Relaxed structures from a DFT study of these cases:
- F in place of one Cu atom 1.0 Å below the Al-terminated θ-CuAl2(001) surface
- F in place of one Cu atom 3.5 Å below the Al-terminated θ-CuAl2(001) surface

They can include metastable forms, forms that only their symmetry keeps from distorting, and reference structures, such as a clean host or a free molecule. Many lattices were held, and may come from another functional. Learned potentials proposed many of the starting structures, and made any amorphous part.

A slab (48 Al, 19 Cu and 1 F atoms), relaxed in rev-vdW-DF2 with the first 24 atoms held:
68
Lattice="8.5418 0 0 0 8.5418 0 0 0 25.7" pbc="T T F"
Al 2.135 0.783 5.5
Al 5.054 2.135 5.5
Al 7.758 2.135 5.5
Al 2.135 3.488 5.5
Al 6.406 5.054 5.5
Al 0.783 6.406 5.5
Al 3.488 6.406 5.5
Al 6.406 7.758 5.5
Cu 0 0 6.717
Cu 4.271 0 6.717
Cu 0 4.271 6.717
Cu 4.271 4.271 6.717
Al 6.406 0.783 7.934
Al 0.783 2.135 7.934
Al 3.488 2.135 7.934
Al 6.406 3.488 7.934
Al 2.135 5.054 7.934
Al 5.054 6.406 7.934
Al 7.758 6.406 7.934
Al 2.135 7.758 7.934
Cu 0 0 9.15
Cu 4.271 0 9.15
Cu 0 4.271 9.15
Cu 4.271 4.271 9.15
Al 5.06 2.135 10.35
Al 6.416 5.052 10.345
Al 2.13 0.778 10.359
Al 7.774 2.134 10.368
Al 2.137 3.494 10.354
Al 0.779 6.405 10.353
Al 3.495 6.403 10.355
Al 6.416 7.767 10.362
Cu 4.283 4.27 11.546
Cu 4.271 8.541 11.55
Cu 0.011 4.268 11.576
Cu 0.007 8.535 11.574
Al 3.469 2.139 12.73
Al 5.094 6.398 12.736
Al 2.127 7.727 12.748
Al 6.429 0.764 12.765
Al 0.757 2.121 12.794
Al 6.435 3.471 12.756
Al 2.139 5.029 12.765
Al 7.814 6.391 12.805
Cu 4.302 4.255 13.95
Cu 4.257 8.527 13.939
Cu 0.028 8.509 14.04
Cu 0.018 4.247 14.058
Al 2.14 0.763 15.14
Al 5.119 2.122 15.055
Al 2.164 3.488 15.12
Al 6.454 5.08 15.109
Al 3.484 6.376 15.091
Al 6.4 7.811 15.128
Al 7.863 2.137 15.238
Al 0.701 6.309 15.29
Cu 4.258 0.04 16.396
Cu 4.434 4.289 16.409
Cu 0.025 8.479 16.59
Al 1.125 2.128 17.409
Al 6.564 3.46 17.407
Al 2.152 7.584 17.431
Al 6.404 0.827 17.479
Al 3.798 2.198 17.54
Al 2.278 4.903 17.459
Al 7.369 6.455 17.502
Al 4.758 6.484 17.58
F 7.526 4.738 18.382

A slab (48 Al, 19 Cu and 1 F atoms), relaxed in rev-vdW-DF2 with the first 24 atoms held:
68
Lattice="8.5418 0 0 0 8.5418 0 0 0 25.7" pbc="T T F"
Al 2.135 0.783 5.5
Al 5.054 2.135 5.5
Al 7.758 2.135 5.5
Al 2.135 3.488 5.5
Al 6.406 5.054 5.5
Al 0.783 6.406 5.5
Al 3.488 6.406 5.5
Al 6.406 7.758 5.5
Cu 0 0 6.717
Cu 4.271 0 6.717
Cu 0 4.271 6.717
Cu 4.271 4.271 6.717
Al 6.406 0.783 7.934
Al 0.783 2.135 7.934
Al 3.488 2.135 7.934
Al 6.406 3.488 7.934
Al 2.135 5.054 7.934
Al 5.054 6.406 7.934
Al 7.758 6.406 7.934
Al 2.135 7.758 7.934
Cu 0 0 9.15
Cu 4.271 0 9.15
Cu 0 4.271 9.15
Cu 4.271 4.271 9.15
Al 6.415 5.052 10.348
Al 0.785 6.405 10.343
Al 2.133 0.778 10.36
Al 5.059 2.137 10.353
Al 7.773 2.134 10.366
Al 2.142 3.496 10.358
Al 3.501 6.404 10.361
Al 6.411 7.763 10.362
Cu 4.27 0.004 11.554
Cu 0.014 4.272 11.57
Cu 4.288 4.271 11.555
Cu 0.009 8.533 11.563
Al 3.476 2.145 12.742
Al 5.078 6.402 12.747
Al 6.423 0.773 12.753
Al 0.769 2.122 12.768
Al 6.431 3.481 12.761
Al 2.144 5.025 12.771
Al 7.798 6.388 12.787
Al 2.132 7.724 12.752
Cu 4.248 0.002 13.954
Cu 0.008 4.251 14.045
Cu 4.298 4.251 13.979
Cu 0.025 8.494 14.006
Al 5.123 2.134 15.106
Al 7.828 2.106 15.147
Al 2.138 3.515 15.134
Al 6.458 5.084 15.114
Al 3.519 6.378 15.106
Al 6.385 7.81 15.117
Al 2.114 0.785 15.153
Al 0.735 6.296 15.268
Cu 4.248 0.079 16.419
Cu 4.51 4.276 16.47
Cu 0.022 8.442 16.528
Al 0.882 2.151 17.405
Al 3.534 2.228 17.448
Al 6.749 3.48 17.412
Al 2.148 7.61 17.424
Al 6.426 0.851 17.476
Al 2.339 4.945 17.455
Al 7.368 6.501 17.498
Al 4.764 6.524 17.596
F 7.594 4.86 18.412

A slab (48 Al, 19 Cu and 1 F atoms), relaxed in rev-vdW-DF2 with the first 24 atoms held:
68
Lattice="8.5418 0 0 0 8.5418 0 0 0 25.7" pbc="T T F"
Al 2.135 0.783 5.5
Al 5.054 2.135 5.5
Al 7.758 2.135 5.5
Al 2.135 3.488 5.5
Al 6.406 5.054 5.5
Al 0.783 6.406 5.5
Al 3.488 6.406 5.5
Al 6.406 7.758 5.5
Cu 0 0 6.717
Cu 4.271 0 6.717
Cu 0 4.271 6.717
Cu 4.271 4.271 6.717
Al 6.406 0.783 7.934
Al 0.783 2.135 7.934
Al 3.488 2.135 7.934
Al 6.406 3.488 7.934
Al 2.135 5.054 7.934
Al 5.054 6.406 7.934
Al 7.758 6.406 7.934
Al 2.135 7.758 7.934
Cu 0 0 9.15
Cu 4.271 0 9.15
Cu 0 4.271 9.15
Cu 4.271 4.271 9.15
Al 2.133 3.484 10.347
Al 0.779 6.399 10.349
Al 2.131 0.767 10.365
Al 5.051 2.137 10.358
Al 7.768 2.132 10.36
Al 6.407 5.038 10.366
Al 3.488 6.402 10.359
Al 6.406 7.749 10.353
Cu 0.005 4.263 11.573
Cu 4.261 4.267 11.565
Cu 4.274 8.541 11.551
Cu 8.537 8.526 11.55
Al 6.411 0.79 12.741
Al 3.446 2.141 12.743
Al 0.75 2.132 12.763
Al 6.39 3.499 12.76
Al 2.105 5.02 12.802
Al 5.043 6.394 12.754
Al 7.768 6.382 12.771
Al 2.126 7.737 12.754
Cu 4.255 0.025 13.946
Cu 4.203 4.242 14.006
Cu 8.523 8.499 13.969
Cu 8.497 4.267 14.054
Al 2.076 0.821 15.093
Al 7.8 2.105 15.112
Al 6.338 5.054 15.088
Al 3.481 6.421 15.098
Al 6.361 7.753 15.125
Al 5.069 2.17 15.17
Al 2.016 3.606 15.308
Al 0.763 6.301 15.254
Cu 4.243 0.082 16.399
Cu 4.3 4.243 16.513
Cu 8.492 8.386 16.451
Al 6.417 0.853 17.433
Al 3.28 2.143 17.399
Al 6.746 3.528 17.357
Al 7.417 6.286 17.384
Al 2.149 7.754 17.42
Al 0.648 1.998 17.507
Al 4.783 6.495 17.566
Al 2.309 5.121 17.737
F 1.621 4.526 19.175

A slab (48 Al, 19 Cu and 1 F atoms), relaxed in rev-vdW-DF2 with the first 24 atoms held:
68
Lattice="8.5418 0 0 0 8.5418 0 0 0 25.7" pbc="T T F"
Al 2.135 0.783 5.5
Al 5.054 2.135 5.5
Al 7.758 2.135 5.5
Al 2.135 3.488 5.5
Al 6.406 5.054 5.5
Al 0.783 6.406 5.5
Al 3.488 6.406 5.5
Al 6.406 7.758 5.5
Cu 0 0 6.717
Cu 4.271 0 6.717
Cu 0 4.271 6.717
Cu 4.271 4.271 6.717
Al 6.406 0.783 7.934
Al 0.783 2.135 7.934
Al 3.488 2.135 7.934
Al 6.406 3.488 7.934
Al 2.135 5.054 7.934
Al 5.054 6.406 7.934
Al 7.758 6.406 7.934
Al 2.135 7.758 7.934
Cu 0 0 9.15
Cu 4.271 0 9.15
Cu 0 4.271 9.15
Cu 4.271 4.271 9.15
Al 2.149 3.506 10.339
Al 2.136 0.782 10.365
Al 5.058 2.135 10.368
Al 7.757 2.134 10.386
Al 6.419 5.05 10.382
Al 0.769 6.416 10.379
Al 3.478 6.412 10.39
Al 6.412 7.75 10.352
Cu 0.016 0.006 11.569
Cu 0.003 4.301 11.59
Cu 4.292 4.272 11.569
Cu 4.258 8.54 11.567
Al 0.896 2.194 12.589
Al 6.403 0.745 12.695
Al 2.167 5.103 12.747
Al 3.529 2.133 12.805
Al 6.442 3.517 12.8
Al 5.077 6.429 12.754
Al 7.824 6.547 12.823
Al 2.112 7.858 12.822
Cu 4.364 0.01 14.027
Cu 4.308 4.315 13.989
Cu 0.066 4.447 14.028
F 0.02 1.472 14.067
Al 5.096 2.164 15.162
Al 2.197 3.509 15.168
Al 6.459 5.085 15.189
Al 3.545 6.451 15.214
Al 0.82 6.618 15.186
Al 6.531 7.804 15.244
Al 2.27 0.745 15.282
Al 7.716 2.282 15.47
Cu 0.078 4.302 16.513
Cu 4.296 4.312 16.465
Cu 0.037 0.052 16.627
Cu 4.364 8.537 16.557
Al 1.038 2.158 17.449
Al 2.18 5.159 17.442
Al 6.438 0.935 17.511
Al 3.663 2.166 17.539
Al 5.197 6.394 17.478
Al 7.829 6.41 17.512
Al 2.196 7.769 17.543
Al 6.395 3.643 17.589
